Relaxed surfaces of CuIn4Nb5O20 (P2/c)

Miller indices refer to the conventional cell with roughly a = 11.3 Å, b = 5.8 Å, c = 10.8 Å, beta = 92.4°. A slab's termination, or an adsorbate's site, needn't be the most stable one. Unless it was free, the lattice is the bulk crystal's, which may come from another functional.

A (010) slab with H2O added as an adsorbate (Cu4H2In16Nb20O81), relaxed in HSE06+D4 with the first 75 atoms held:
123
Lattice="10.8264 0 0 -0.5064 11.3578 0 0 0 25.0943" pbc="T T F"
O 8.811 1.43 6.191
O 5.084 3.039 6.177
O 2.133 3.687 6.173
O 9.316 5.337 6.197
O 6.417 6.021 6.197
O 2.773 7.67 6.173
O -0.177 8.318 6.177
O 6.922 9.928 6.191
O 1.004 0.785 6.353
O 3.902 10.573 6.353
In 6.965 2.267 6.7
In 8.768 9.091 6.7
Cu 2.707 0 6.824
In 0.322 4.539 6.779
In 4.584 6.819 6.779
Nb 10.272 1.091 7.326
Nb 3.599 3.332 7.261
Nb 7.867 5.679 7.32
Nb 1.308 8.026 7.261
Nb 5.461 10.266 7.326
O 6.181 0.773 7.841
O 3.849 5.222 7.809
O 1.058 6.136 7.809
O 9.552 10.585 7.841
O 3.373 1.425 7.857
O 10.411 2.98 7.885
O 7.598 3.801 7.882
O 8.135 7.557 7.882
O 5.322 8.378 7.885
O 1.534 9.933 7.857
O 4.93 2.98 8.99
O 2.215 3.778 8.951
O 9.258 5.252 8.992
O 6.475 6.106 8.992
O 2.692 7.58 8.951
O -0.023 8.378 8.99
O 0.733 0.78 9.056
O 8.82 1.424 9.061
O 6.913 9.934 9.061
O 4.174 10.578 9.056
Nb 2.453 5.679 9.436
Nb 4.854 1.093 9.515
Nb 9.047 3.327 9.494
Nb 6.686 8.031 9.494
Nb 0.053 10.265 9.515
In 5.742 4.551 10.193
In 9.991 6.806 10.193
In 1.558 2.271 10.266
In 3.349 9.087 10.266
Cu 8.12 0 10.36
O 6.39 0.966 10.585
O 7.571 3.527 10.64
O 3.908 5.578 10.61
O 0.999 5.78 10.61
O 8.162 7.831 10.64
O 9.343 10.392 10.585
O 3.377 1.186 10.709
O 10.494 3.26 10.685
O 5.239 8.098 10.685
O 1.53 10.171 10.709
O 8.79 1.186 11.885
O 5.081 3.259 11.91
O -0.174 8.098 11.91
O 6.943 10.171 11.885
O 0.977 0.966 12.009
O 2.157 3.527 11.954
O 9.321 5.578 11.985
O 6.412 5.78 11.985
O 2.749 7.831 11.954
O 3.93 10.392 12.009
Cu 2.707 0 12.235
In 6.971 2.271 12.329
In 8.762 9.087 12.329
In 0.329 4.551 12.402
In 4.578 6.806 12.402
Nb 10.269 1.097 13.052
Nb 3.636 3.309 13.074
Nb 7.867 5.676 13.129
Nb 1.279 8.058 13.075
Nb 5.462 10.251 13.064
O 6.12 0.765 13.508
O 3.399 1.42 13.499
O 1.484 9.945 13.479
O 9.586 10.592 13.495
O 10.333 2.976 13.57
O 7.632 3.784 13.615
O 3.842 5.243 13.565
O 1.066 6.112 13.584
O 8.124 7.563 13.603
O 5.425 8.377 13.564
O 2.741 7.571 14.648
O 0.744 0.786 14.707
O 8.776 1.425 14.698
O 4.977 2.965 14.673
O 2.193 3.819 14.688
O 9.277 5.211 14.747
O 6.499 6.131 14.749
O -0.07 8.391 14.672
O 6.965 9.943 14.691
O 4.139 10.549 14.761
Nb 4.856 1.06 15.225
Nb 2.473 5.698 15.179
Nb 0.025 10.285 15.213
Nb 9.021 3.332 15.283
Nb 6.763 8.021 15.279
Cu 8.116 0.005 15.712
In 5.747 4.524 15.723
In 10.024 6.815 15.727
In 1.559 2.26 15.825
In 3.341 9.06 15.938
O 6.401 0.791 16.188
O 9.301 10.587 16.189
O 3.4 1.434 16.337
O 10.503 3.043 16.348
O 3.924 5.39 16.315
O 1.471 10 16.309
O 7.558 3.684 16.351
O 1.062 6.099 16.367
O 8.225 7.662 16.351
O 5.318 8.309 16.35
H 2.091 7.248 17.533
H 3.612 7.106 17.698
O 2.9 7.763 17.728
